Relaxed structures: P63/mcm Nb5N6(10-10) on Fm-3m Au(100)

2 cells of Nb5N6(10-10) on 13 of Au(100), with [1-210] along [015]; the film is strained by +0.9% and +0.8% in the plane and −0.4% along its normal. The learned potential PET-MAD placed the film on the substrate, for up to three pairs of terminations. DFT then relaxed up to 6 Å on each side of the interface, with the rest of the substrate held and the rest of the film rigid, and the same atoms of each slab alone.

The interface (78 Au, 72 N and 60 Nb atoms), relaxed in r2SCAN+rVV10:
210
Lattice="-8.722 -5.8147 0 5.8147 -8.722 0 0 0 38.4" pbc="T T F"
Au -1.451 -13.089 6.934
Au -4.358 -10.182 6.934
Au -1.451 -10.182 6.934
Au 1.456 -10.182 6.934
Au -7.266 -7.274 6.934
Au -4.358 -7.274 6.934
Au -1.451 -7.274 6.934
Au 1.456 -7.274 6.934
Au 4.364 -7.274 6.934
Au -4.358 -4.367 6.934
Au -1.451 -4.367 6.934
Au 1.456 -4.367 6.934
Au -1.451 -1.46 6.934
Au -2.906 -11.637 8.971
Au 0.001 -11.637 8.971
Au -5.814 -8.729 8.971
Au -2.906 -8.729 8.971
Au 0.001 -8.729 8.971
Au 2.908 -8.729 8.971
Au -5.814 -5.822 8.971
Au -2.906 -5.822 8.971
Au 0.001 -5.822 8.971
Au 2.908 -5.822 8.971
Au -2.906 -2.915 8.971
Au 0.001 -2.915 8.971
Au 0.001 -0.007 8.971
Au -1.447 -13.08 11.039
Au -4.354 -10.173 11.039
Au -1.447 -10.173 11.039
Au 1.46 -10.173 11.039
Au -7.262 -7.265 11.039
Au -4.354 -7.265 11.039
Au -1.447 -7.265 11.039
Au 1.46 -7.265 11.039
Au 4.368 -7.265 11.039
Au -4.354 -4.358 11.039
Au -1.447 -4.358 11.039
Au 1.46 -4.358 11.039
Au -1.447 -1.451 11.039
Au -2.946 -11.613 13.127
Au -0.012 -11.61 13.089
Au -5.774 -8.729 13.082
Au -2.898 -8.746 13.104
Au 0.008 -8.717 13.081
Au 2.913 -8.686 13.107
Au 5.787 -8.703 13.084
Au -5.822 -5.796 13.075
Au -2.883 -5.797 13.072
Au 0.021 -5.82 13.091
Au 2.954 -5.819 13.126
Au -2.915 -2.911 13.072
Au 0.016 -2.917 13.076
Au -1.505 -13.065 15.064
Au 1.503 -10.152 15.092
Au -7.266 -7.266 15.095
Au -1.486 -7.28 15.089
Au -4.321 -7.206 15.054
Au -4.343 -4.36 15.145
Au 1.507 -4.36 15.064
Au -1.479 -1.501 15.057
Au -1.461 -10.183 15.162
Au 1.465 -7.242 15.161
Au -1.463 -4.346 15.171
Au -4.284 -10.208 15.336
Au 4.285 -7.213 15.342
Au 0.264 -11.554 17.121
Au -5.589 -8.505 17.075
Au -0.28 -5.896 17.139
Au -0.21 -0.193 17.07
Au 0.019 -8.727 17.155
Au -6.226 -5.564 17.326
Au 0.417 -3.16 17.344
Au -2.63 -11.695 17.378
Au 2.772 -8.8 17.419
Au -2.744 -8.595 17.406
Au -3.325 -5.779 17.374
Au 2.61 -5.708 17.378
Au -2.514 -2.894 17.376
Nb -2.445 -13.465 19.5
Nb 1.895 -10.558 19.512
Nb -1.957 -6.847 19.519
Nb 2.372 -3.928 19.503
Nb -2.188 -10.148 19.631
Nb 2.118 -7.248 19.635
N -0.156 -10.264 19.68
N -5.771 -7.761 19.665
N 0.088 -7.115 19.666
Nb -5.115 -5.779 19.746
N -1.382 -4.872 19.732
N -4.513 -3.795 19.715
Nb -0.758 -2.889 19.733
N -0.101 -0.914 19.663
N -4.32 -10.016 19.755
N 4.259 -7.38 19.758
N -2.273 -11.745 20.971
Nb -4.394 -11.605 20.996
N 2.095 -8.832 20.988
N -2.161 -8.568 20.993
Nb -7.298 -7.247 21.024
N -3.565 -6.392 20.957
N 2.205 -5.649 20.969
N -6.635 -5.206 20.982
Nb -2.946 -4.33 20.978
N 0.749 -3.465 20.986
N -2.309 -2.281 20.955
Nb -0.123 -11.87 21.138
Nb 4.267 -8.985 21.13
Nb -0.034 -8.69 21.072
Nb -4.33 -8.415 21.131
Nb 0.052 -5.52 21.141
Nb -2.218 -13.298 22.567
Nb 2.141 -10.388 22.563
N -0.039 -10.247 22.594
N -4.401 -10.074 22.596
N -5.872 -7.837 22.585
N 4.334 -7.322 22.597
N -0.025 -7.144 22.596
Nb -2.208 -7.007 22.566
N -1.534 -4.927 22.584
Nb 2.151 -4.096 22.567
N -4.351 -3.745 22.583
N -0.008 -0.836 22.584
Nb -0.074 -11.875 24.029
Nb 4.287 -8.968 24.028
Nb -0.032 -8.696 24.04
Nb -4.354 -8.427 24.028
Nb -7.303 -7.242 24.024
Nb 0.006 -5.519 24.03
Nb -2.941 -4.335 24.035
N -2.263 -11.717 24.091
Nb -4.393 -11.604 24.054
N 2.096 -8.811 24.091
N -2.164 -8.583 24.092
N -3.654 -6.346 24.089
N 2.196 -5.677 24.091
N -6.589 -5.235 24.09
N 0.708 -3.437 24.09
N -2.228 -2.326 24.089
N -0.068 -10.264 25.524
N -4.361 -10.038 25.524
N -5.843 -7.809 25.52
N 4.293 -7.356 25.524
N 0 -7.131 25.524
N -1.482 -4.902 25.52
N -4.399 -3.769 25.524
N -0.038 -0.862 25.524
Nb -2.237 -13.314 25.598
Nb 2.124 -10.406 25.598
Nb -2.213 -10.148 25.55
Nb 2.148 -7.241 25.55
Nb -2.192 -6.988 25.597
Nb -5.121 -5.789 25.556
Nb 2.169 -4.081 25.597
Nb -0.76 -2.881 25.556
Nb -0.02 -11.839 27.037
Nb 4.341 -8.932 27.037
Nb -4.409 -8.462 27.036
Nb -0.048 -5.555 27.036
N -2.212 -11.693 27.056
N 2.149 -8.786 27.056
N -2.218 -8.61 27.055
N -3.697 -6.383 27.055
N 2.143 -5.703 27.055
N -6.544 -5.193 27.056
N 0.665 -3.475 27.055
N -2.183 -2.285 27.056
Nb -2.261 -13.332 28.502
Nb 2.1 -10.425 28.502
Nb -2.218 -10.152 28.495
Nb 2.143 -7.245 28.495
Nb -2.167 -6.972 28.503
Nb -5.119 -5.794 28.497
Nb 2.194 -4.065 28.503
Nb -0.758 -2.887 28.497
N -0.098 -10.304 28.585
N -4.331 -10.001 28.583
N -5.798 -7.802 28.582
N 4.263 -7.397 28.585
N 0.03 -7.094 28.583
N -1.437 -4.895 28.582
N -4.448 -3.78 28.584
N -0.087 -0.873 28.584
N -2.258 -11.742 30.033
N 2.103 -8.835 30.033
N -2.174 -8.562 30.038
N -3.639 -6.364 30.036
N 2.187 -5.655 30.038
N -6.608 -5.218 30.033
N 0.722 -3.456 30.036
N -2.247 -2.311 30.033
Nb -0.065 -11.867 30.07
Nb 4.296 -8.96 30.07
Nb -4.367 -8.435 30.067
Nb -0.006 -5.527 30.067
Nb -4.4 -11.599 30.186
Nb -0.039 -8.692 30.186
Nb -7.305 -7.242 30.183
Nb -2.944 -4.335 30.183
Nb -2.369 -13.4 31.399
Nb 1.992 -10.492 31.399
N 0.058 -10.204 31.417
N -4.488 -10.1 31.42
N -5.946 -7.908 31.414
N 4.419 -7.297 31.417
N -0.127 -7.192 31.42
Nb -2.067 -6.898 31.401
N -1.585 -5.001 31.414
Nb 2.294 -3.99 31.401
N -4.295 -3.671 31.418
N 0.066 -0.764 31.418

The strained slab of P63/mcm Nb5N6(10-10) alone (72 N and 60 Nb atoms), relaxed in r2SCAN+rVV10:
132
Lattice="-8.722 -5.8147 0 5.8147 -8.722 0 0 0 25.6" pbc="T T F"
N -0.177 -10.26 6.843
N -4.267 -10.03 6.847
N -5.807 -7.714 6.841
N 4.184 -7.352 6.843
N 0.094 -7.123 6.847
N -1.446 -4.807 6.841
N -4.448 -3.85 6.847
N -0.087 -0.943 6.847
Nb -2.513 -13.488 6.975
Nb 1.847 -10.579 6.975
Nb -1.932 -6.797 6.975
Nb 2.43 -3.891 6.975
Nb -2.221 -10.145 7.073
Nb 2.14 -7.237 7.072
Nb -5.128 -5.784 7.071
Nb -0.767 -2.877 7.072
Nb -4.401 -11.6 8.329
Nb -0.039 -8.692 8.329
Nb -7.306 -7.24 8.327
Nb -2.945 -4.333 8.327
Nb -0.114 -11.89 8.368
N -2.253 -11.717 8.351
Nb 4.247 -8.982 8.368
N 2.108 -8.809 8.352
N -2.188 -8.574 8.351
Nb -4.328 -8.4 8.367
N -3.665 -6.359 8.352
N 2.173 -5.667 8.351
Nb 0.033 -5.493 8.367
N -6.591 -5.209 8.351
N 0.697 -3.452 8.352
N -2.231 -2.302 8.351
Nb -2.207 -13.286 9.897
Nb 2.154 -10.379 9.897
N -0.039 -10.233 9.868
N -4.402 -10.058 9.868
N -5.887 -7.831 9.868
N 4.322 -7.325 9.868
N -0.042 -7.151 9.868
Nb -2.235 -7.005 9.897
N -1.526 -4.924 9.868
Nb 2.127 -4.098 9.897
N -4.369 -3.737 9.868
N -0.008 -0.83 9.868
Nb -0.072 -11.862 11.318
Nb 4.289 -8.955 11.318
Nb -4.37 -8.428 11.318
Nb -7.309 -7.238 11.349
Nb -0.009 -5.521 11.318
Nb -2.948 -4.33 11.349
N -2.268 -11.708 11.396
Nb -4.4 -11.598 11.351
N 2.093 -8.801 11.396
Nb -0.039 -8.691 11.351
N -2.174 -8.583 11.395
N -3.666 -6.342 11.397
N 2.187 -5.675 11.395
N -6.59 -5.227 11.397
N 0.695 -3.434 11.397
N -2.229 -2.32 11.397
N -0.075 -10.258 12.822
Nb -2.22 -10.143 12.849
N -4.368 -10.033 12.823
N -5.85 -7.804 12.819
N 4.286 -7.351 12.822
Nb 2.141 -7.236 12.849
N -0.007 -7.125 12.823
N -1.489 -4.897 12.819
N -4.405 -3.764 12.823
N -0.045 -0.857 12.823
Nb -2.244 -13.309 12.897
Nb 2.117 -10.401 12.897
Nb -2.198 -6.983 12.896
Nb -5.128 -5.783 12.854
Nb 2.163 -4.076 12.896
Nb -0.767 -2.876 12.854
Nb -0.027 -11.834 14.336
Nb 4.334 -8.927 14.336
Nb -4.415 -8.457 14.335
Nb -0.054 -5.55 14.335
N -2.219 -11.688 14.354
N 2.142 -8.78 14.354
N -2.225 -8.605 14.354
N -3.703 -6.378 14.354
N 2.136 -5.698 14.354
N -6.551 -5.188 14.355
N 0.658 -3.47 14.354
N -2.19 -2.28 14.355
Nb -2.268 -13.327 15.801
Nb 2.093 -10.42 15.801
Nb -2.224 -10.147 15.794
Nb 2.137 -7.239 15.794
Nb -2.173 -6.967 15.802
Nb -5.126 -5.789 15.796
Nb 2.188 -4.06 15.802
Nb -0.765 -2.881 15.796
N -0.105 -10.299 15.884
N -4.338 -9.996 15.882
N -5.805 -7.797 15.881
N 4.256 -7.392 15.884
N 0.023 -7.088 15.882
N -1.444 -4.89 15.881
N -4.454 -3.775 15.883
N -0.093 -0.867 15.883
N -2.265 -11.737 17.332
N 2.096 -8.83 17.332
N -2.18 -8.557 17.336
N -3.646 -6.358 17.334
N 2.181 -5.65 17.336
N -6.614 -5.213 17.331
N 0.715 -3.451 17.334
N -2.253 -2.306 17.331
Nb -0.071 -11.862 17.368
Nb 4.29 -8.955 17.368
Nb -4.373 -8.429 17.366
Nb -0.012 -5.522 17.366
Nb -4.407 -11.594 17.485
Nb -0.046 -8.686 17.485
Nb -7.311 -7.237 17.482
Nb -2.951 -4.329 17.482
Nb -2.376 -13.395 18.698
Nb 1.985 -10.487 18.698
N 0.051 -10.199 18.715
N -4.495 -10.095 18.719
N -5.952 -7.903 18.713
N 4.412 -7.291 18.715
N -0.133 -7.187 18.719
Nb -2.074 -6.893 18.7
N -1.591 -4.996 18.713
Nb 2.287 -3.985 18.7
N -4.302 -3.666 18.716
N 0.059 -0.758 18.716

The interface (78 Au, 72 N and 60 Nb atoms), relaxed in r2SCAN+rVV10:
210
Lattice="-8.722 -5.8147 0 5.8147 -8.722 0 0 0 38.4" pbc="T T F"
Au -1.451 -13.089 6.566
Au -4.358 -10.182 6.566
Au -1.451 -10.182 6.566
Au 1.456 -10.182 6.566
Au -7.266 -7.274 6.566
Au -4.358 -7.274 6.566
Au -1.451 -7.274 6.566
Au 1.456 -7.274 6.566
Au 4.364 -7.274 6.566
Au -4.358 -4.367 6.566
Au -1.451 -4.367 6.566
Au 1.456 -4.367 6.566
Au -1.451 -1.46 6.566
Au -2.906 -11.637 8.603
Au 0.001 -11.637 8.603
Au -5.814 -8.729 8.603
Au -2.906 -8.729 8.603
Au 0.001 -8.729 8.603
Au 2.908 -8.729 8.603
Au -5.814 -5.822 8.603
Au -2.906 -5.822 8.603
Au 0.001 -5.822 8.603
Au 2.908 -5.822 8.603
Au -2.906 -2.915 8.603
Au 0.001 -2.915 8.603
Au 0.001 -0.007 8.603
Au -1.447 -13.08 10.671
Au -4.354 -10.173 10.671
Au -1.447 -10.173 10.671
Au 1.46 -10.173 10.671
Au -7.262 -7.265 10.671
Au -4.354 -7.265 10.671
Au -1.447 -7.265 10.671
Au 1.46 -7.265 10.671
Au 4.368 -7.265 10.671
Au -4.354 -4.358 10.671
Au -1.447 -4.358 10.671
Au 1.46 -4.358 10.671
Au -1.447 -1.451 10.671
Au -0.056 -11.669 12.632
Au -2.918 -11.551 12.706
Au 2.865 -8.779 12.744
Au -5.742 -8.671 12.73
Au -5.752 -5.826 12.697
Au -2.852 -5.848 12.742
Au -0.015 -5.81 12.741
Au 2.868 -5.778 12.697
Au 0.064 -2.95 12.675
Au -2.842 -2.942 12.749
Au 0.004 -0.017 12.701
Au -2.862 -8.693 12.804
Au -0.028 -8.671 12.778
Au 1.252 -10.337 14.572
Au 4.329 -7.216 14.57
Au -1.473 -13.083 14.67
Au -4.296 -4.539 14.722
Au -4.337 -10.025 14.825
Au -7.06 -7.151 14.786
Au 1.371 -7.03 14.831
Au 1.455 -4.156 14.771
Au -1.117 -1.689 14.771
Au -1.296 -4.505 14.909
Au -1.528 -10.065 15.014
Au -4.266 -7.277 14.999
Au -1.459 -7.299 15.032
Au 2.923 -8.937 16.119
Au 0.033 -11.874 16.564
Au -2.955 -2.935 16.615
Au -3.109 -11.839 16.662
Au 2.797 -5.365 16.73
Au -8.483 -5.953 16.833
Au 0.313 -8.306 17.023
Au -2.718 -5.668 17.045
Au -6.589 -8.399 17.179
Au -5.594 -5.703 17.645
Au 0.108 -5.439 17.613
Au -3.891 -8.126 17.699
Au -0.538 -2.73 17.793
N 0.372 -11.142 18.593
Nb -1.656 -10.858 18.596
N -1.072 -8.925 18.57
N 4.754 -8.277 18.581
Nb 2.704 -8.034 18.576
N 3.275 -6.106 18.639
Nb -3.82 -12.41 19.888
Nb 0.533 -9.494 19.914
Nb -5.529 -7.284 19.868
Nb -1.18 -4.367 19.869
Nb -5.202 -3.849 19.903
Nb -0.853 -0.944 19.93
N -1.627 -12.547 19.986
N -3.131 -10.326 20.017
N 2.736 -9.66 19.976
N -6.129 -9.236 20.005
Nb -2.287 -8.262 19.988
N 1.25 -7.428 20.044
N -1.743 -6.341 20.044
Nb 2.073 -5.346 20.005
N -3.224 -4.087 20.02
N -7.586 -6.95 20.118
N -3.932 -7.725 21.342
N -5.375 -5.566 21.337
N 0.418 -4.828 21.339
N -1.011 -2.664 21.348
N 0.538 -11.111 21.408
Nb -4.562 -9.723 21.39
N -0.931 -8.888 21.442
N 4.916 -8.2 21.415
Nb -0.186 -6.83 21.412
N 3.425 -5.998 21.426
Nb -7.415 -5.341 21.403
Nb -3.066 -2.473 21.395
Nb -1.679 -10.977 21.527
Nb 2.695 -8.086 21.528
Nb -3.225 -5.704 21.492
Nb 1.134 -2.791 21.497
Nb -3.905 -12.469 22.945
Nb 0.458 -9.569 22.95
N -6.011 -9.183 22.943
Nb -5.325 -7.11 22.931
N -1.649 -6.274 22.945
Nb -0.966 -4.202 22.933
N -3.138 -4.033 22.939
N -1.706 -12.608 22.962
N -3.209 -10.387 22.957
N 2.652 -9.717 22.957
N 1.163 -7.485 22.96
N -7.487 -6.938 22.951
Nb -1.683 -10.989 24.393
Nb -4.614 -9.79 24.436
Nb 2.678 -8.082 24.393
Nb -0.253 -6.882 24.436
Nb -3.182 -5.685 24.395
Nb -7.524 -5.428 24.442
Nb 1.179 -2.777 24.395
Nb -3.163 -2.521 24.442
N 0.507 -11.131 24.466
N -0.975 -8.903 24.469
N 4.868 -8.224 24.466
N -3.89 -7.77 24.469
N 3.386 -5.996 24.469
N -5.374 -5.543 24.47
N 0.471 -4.863 24.469
N -1.013 -2.635 24.47
N -1.672 -12.585 25.896
N -3.154 -10.357 25.892
N 2.689 -9.678 25.896
N -6.07 -9.224 25.896
Nb -2.432 -8.336 25.927
N 1.208 -7.449 25.892
N -7.555 -6.996 25.895
N -1.709 -6.316 25.896
Nb 1.929 -5.428 25.927
N -3.194 -4.089 25.895
Nb -5.338 -3.973 25.922
Nb -0.977 -1.066 25.922
Nb -3.863 -12.443 25.968
Nb 0.498 -9.536 25.968
Nb -5.363 -7.139 25.97
Nb -1.002 -4.232 25.97
N 0.457 -11.173 27.424
Nb -1.726 -11.014 27.408
N -1.027 -8.937 27.425
N 4.818 -8.266 27.424
Nb 2.635 -8.107 27.408
N -3.851 -7.723 27.406
N 3.334 -6.029 27.425
Nb -3.133 -5.657 27.398
N -5.319 -5.521 27.404
N 0.511 -4.815 27.406
Nb 1.228 -2.75 27.398
N -0.958 -2.614 27.404
Nb -3.83 -12.416 28.912
Nb 0.531 -9.509 28.912
Nb -2.47 -8.408 28.91
Nb -5.334 -7.121 28.867
Nb 1.891 -5.5 28.91
Nb -0.973 -4.214 28.867
Nb -5.423 -3.99 28.907
Nb -1.062 -1.083 28.907
N -1.68 -12.53 29.02
N -3.11 -10.391 29.011
N 2.681 -9.622 29.02
N -6.088 -9.23 28.952
N 1.251 -7.483 29.011
N -7.569 -7.01 28.953
N -1.727 -6.322 28.952
N -3.208 -4.103 28.953
Nb -4.804 -9.823 30.327
Nb -0.443 -6.916 30.327
Nb -7.629 -5.599 30.322
Nb -3.268 -2.692 30.322
N 0.537 -11.166 30.374
Nb -1.483 -10.843 30.35
N -0.987 -8.868 30.38
N 4.898 -8.259 30.374
Nb 2.878 -7.935 30.35
N -3.905 -7.781 30.401
N 3.374 -5.961 30.38
N -5.392 -5.549 30.404
N 0.457 -4.873 30.401
N -1.031 -2.642 30.404
Nb -3.185 -5.692 30.454
Nb 1.176 -2.785 30.454
N -5.9 -9.136 31.81
Nb -5.496 -7.227 31.765
N -7.407 -6.862 31.814
N -1.539 -6.229 31.81
Nb -1.135 -4.319 31.765
N -3.046 -3.955 31.814

The strained slab of P63/mcm Nb5N6(10-10) alone (72 N and 60 Nb atoms), relaxed in r2SCAN+rVV10:
132
Lattice="-8.722 -5.8147 0 5.8147 -8.722 0 0 0 26.88" pbc="T T F"
N 0.384 -11.264 6.807
N -1.126 -9.008 6.799
N 4.745 -8.364 6.799
N 3.242 -6.103 6.806
Nb -1.584 -10.947 6.877
Nb 2.779 -8.042 6.877
Nb -3.826 -12.451 8.115
Nb 0.528 -9.533 8.115
N -1.614 -12.604 8.233
N -3.122 -10.346 8.236
N 2.742 -9.693 8.237
N -6.067 -9.262 8.231
Nb -2.205 -8.272 8.242
N 1.238 -7.433 8.233
N -7.557 -6.999 8.24
N -1.696 -6.348 8.23
N -3.205 -4.098 8.241
Nb -0.81 -0.921 8.244
Nb -5.52 -7.306 8.289
Nb 2.17 -5.386 8.264
Nb -1.186 -4.358 8.289
Nb -5.184 -3.807 8.265
N -5.342 -5.589 9.634
N 0.463 -4.847 9.634
N 0.538 -11.107 9.675
Nb -4.521 -9.728 9.653
N -0.923 -8.921 9.671
N 4.904 -8.212 9.671
N -3.888 -7.756 9.657
Nb -0.163 -6.821 9.658
N 3.447 -6.023 9.675
Nb -3.207 -5.734 9.727
Nb -7.402 -5.406 9.666
Nb 1.151 -2.821 9.727
N -0.979 -2.671 9.658
Nb -3.039 -2.496 9.661
Nb -1.677 -11.007 9.755
Nb 2.686 -8.104 9.755
N -1.704 -12.633 11.206
Nb -3.893 -12.491 11.202
N -3.189 -10.415 11.207
N 2.653 -9.726 11.208
Nb 0.464 -9.578 11.202
N -5.994 -9.204 11.194
N 1.174 -7.503 11.205
Nb -5.298 -7.128 11.223
N -7.482 -6.969 11.195
N -1.634 -6.292 11.193
Nb -0.94 -4.216 11.223
N -3.124 -4.059 11.196
Nb -1.667 -11.006 12.65
Nb 2.694 -8.099 12.65
N 0.523 -11.148 12.722
Nb -4.598 -9.806 12.693
N -0.959 -8.92 12.725
N 4.884 -8.24 12.722
N -3.874 -7.787 12.725
Nb -0.237 -6.899 12.693
N 3.402 -6.012 12.725
Nb -3.166 -5.701 12.652
N -5.359 -5.559 12.726
Nb -7.508 -5.445 12.699
N 0.487 -4.88 12.725
Nb 1.195 -2.794 12.652
N -0.997 -2.652 12.726
Nb -3.147 -2.538 12.699
N -3.138 -10.373 14.148
N 1.223 -7.466 14.148
N -1.656 -12.602 14.152
Nb -3.847 -12.46 14.225
N 2.705 -9.695 14.152
Nb 0.514 -9.552 14.225
N -6.055 -9.24 14.152
Nb -2.416 -8.352 14.184
Nb -5.347 -7.155 14.226
N -7.539 -7.013 14.152
N -1.694 -6.333 14.152
Nb 1.945 -5.445 14.184
Nb -0.986 -4.248 14.226
N -3.178 -4.106 14.152
Nb -5.322 -3.99 14.178
Nb -0.961 -1.083 14.178
N 0.473 -11.19 15.681
Nb -1.711 -11.031 15.664
N -1.012 -8.953 15.682
N 4.834 -8.282 15.681
Nb 2.65 -8.123 15.664
N -3.835 -7.739 15.662
N 3.349 -6.046 15.682
Nb -3.117 -5.674 15.655
N -5.303 -5.538 15.661
N 0.526 -4.832 15.662
Nb 1.244 -2.766 15.655
N -0.942 -2.631 15.661
Nb -5.319 -7.138 17.124
Nb -0.958 -4.231 17.124
Nb -3.814 -12.433 17.168
Nb 0.547 -9.525 17.168
N -6.072 -9.246 17.208
Nb -2.454 -8.424 17.166
N -7.553 -7.027 17.209
N -1.711 -6.339 17.208
Nb 1.907 -5.517 17.166
N -3.192 -4.12 17.209
Nb -5.407 -4.007 17.163
Nb -1.046 -1.099 17.163
N -1.665 -12.546 17.276
N -3.094 -10.407 17.267
N 2.697 -9.639 17.276
N 1.267 -7.5 17.267
N 0.553 -11.183 18.63
Nb -1.467 -10.859 18.607
Nb -4.789 -9.84 18.584
N -0.971 -8.885 18.636
N 4.914 -8.276 18.63
Nb 2.894 -7.952 18.607
Nb -0.428 -6.933 18.584
N 3.389 -5.977 18.636
Nb -7.613 -5.615 18.578
Nb -3.252 -2.708 18.578
N -3.889 -7.797 18.657
Nb -3.169 -5.709 18.711
N -5.376 -5.566 18.661
N 0.472 -4.89 18.657
Nb 1.192 -2.801 18.711
N -1.015 -2.658 18.661
Nb -5.48 -7.243 20.022
Nb -1.119 -4.336 20.022
N -5.885 -9.153 20.066
N -7.391 -6.879 20.07
N -1.524 -6.246 20.066
N -3.03 -3.972 20.07

The strained slab of P63/mcm Nb5N6(10-10) alone (72 N and 60 Nb atoms), relaxed in r2SCAN+rVV10:
132
Lattice="-8.722 -5.8147 0 5.8147 -8.722 0 0 0 25.6" pbc="T T F"
N -2.267 -11.657 6.893
Nb -4.236 -11.406 6.913
N -3.71 -9.492 6.893
N 2.094 -8.75 6.893
Nb 0.125 -8.499 6.913
N -6.457 -8.15 6.893
N 0.651 -6.585 6.893
Nb -5.931 -6.236 6.913
N -7.9 -5.986 6.893
N -2.096 -5.243 6.893
Nb -1.57 -3.329 6.913
N -3.539 -3.079 6.893
Nb -2.176 -13.183 8.126
Nb 2.185 -10.276 8.126
Nb -5.084 -8.822 8.126
Nb -0.723 -5.914 8.126
Nb -2.131 -10.003 8.222
Nb 2.23 -7.095 8.222
Nb -3.675 -4.732 8.225
Nb 0.686 -1.825 8.225
N 0.049 -10.179 8.284
N -1.455 -7.923 8.283
N 4.41 -7.272 8.284
N -4.351 -6.813 8.283
N 2.906 -5.016 8.283
N -5.855 -4.557 8.283
N 0.01 -3.906 8.283
N -1.494 -1.649 8.283
Nb 0.006 -11.73 9.685
N -2.125 -11.583 9.732
N -3.587 -9.39 9.732
Nb 4.367 -8.823 9.685
N 2.236 -8.675 9.732
N -6.579 -8.253 9.733
Nb -2.903 -7.367 9.682
N 0.774 -6.483 9.732
N -8.041 -6.059 9.734
N -2.218 -5.345 9.733
Nb 1.458 -4.459 9.682
N -3.68 -3.152 9.734
Nb -4.321 -11.463 9.809
Nb 0.04 -8.556 9.809
Nb -5.846 -6.181 9.81
Nb -1.485 -3.273 9.81
Nb -2.197 -10.047 11.249
Nb 2.164 -7.139 11.249
N -0.007 -10.212 11.253
N -1.507 -7.963 11.252
N 4.354 -7.305 11.253
N -4.299 -6.774 11.253
N 2.854 -5.055 11.252
Nb -3.609 -4.689 11.251
N -5.798 -4.523 11.254
N 0.062 -3.866 11.253
Nb 0.752 -1.782 11.251
N -1.437 -1.616 11.254
Nb -4.334 -11.474 12.705
Nb 0.027 -8.567 12.705
Nb -2.903 -7.367 12.748
Nb -5.832 -6.17 12.707
Nb 1.458 -4.46 12.748
Nb -1.471 -3.262 12.707
Nb 0.002 -11.728 12.754
N -2.143 -11.616 12.777
N -3.625 -9.388 12.78
Nb 4.363 -8.82 12.754
N 2.217 -8.709 12.777
N -6.541 -8.255 12.78
N 0.736 -6.481 12.78
N -8.025 -6.028 12.781
N -2.18 -5.348 12.78
N -3.664 -3.12 12.781
Nb -2.173 -13.184 14.225
Nb 2.188 -10.276 14.225
N 0.045 -10.157 14.199
Nb -5.085 -8.826 14.227
N -1.436 -7.938 14.198
N 4.406 -7.249 14.199
N -4.368 -6.801 14.197
Nb -0.724 -5.919 14.227
N 2.925 -5.031 14.198
N -5.847 -4.578 14.201
N -0.007 -3.893 14.197
N -1.486 -1.671 14.201
Nb -2.147 -10.014 14.269
Nb 2.214 -7.107 14.269
Nb -3.657 -4.723 14.27
Nb 0.704 -1.816 14.27
N -2.194 -11.646 15.708
Nb -4.372 -11.498 15.704
N -3.668 -9.428 15.709
N 2.167 -8.739 15.708
Nb -0.011 -8.591 15.704
N -6.492 -8.214 15.71
N 0.693 -6.52 15.709
Nb -5.791 -6.148 15.701
N -7.97 -6 15.709
N -2.131 -5.306 15.71
Nb -1.43 -3.241 15.701
N -3.609 -3.093 15.709
Nb -2.174 -13.183 17.237
Nb 2.187 -10.276 17.237
Nb -2.135 -10.007 17.202
Nb -5.077 -8.829 17.244
Nb 2.226 -7.1 17.202
Nb -0.716 -5.921 17.244
Nb -3.67 -4.731 17.204
Nb 0.691 -1.824 17.204
N 0.048 -10.147 17.285
N -1.429 -7.941 17.277
N 4.409 -7.239 17.285
N -4.378 -6.801 17.289
N 2.932 -5.034 17.277
N -5.848 -4.588 17.28
N -0.017 -3.893 17.289
N -1.487 -1.681 17.28
Nb 0.005 -11.73 18.48
Nb 4.366 -8.823 18.48
Nb -2.897 -7.367 18.483
Nb 1.464 -4.459 18.483
Nb -4.075 -11.294 18.638
Nb 0.286 -8.386 18.638
Nb -6.096 -6.343 18.636
Nb -1.735 -3.435 18.636
N -2.042 -11.632 18.712
N -3.591 -9.297 18.718
N 2.319 -8.724 18.712
N -6.566 -8.345 18.717
N 0.77 -6.39 18.718
N -8.124 -6.016 18.719
N -2.205 -5.437 18.717
N -3.763 -3.109 18.719
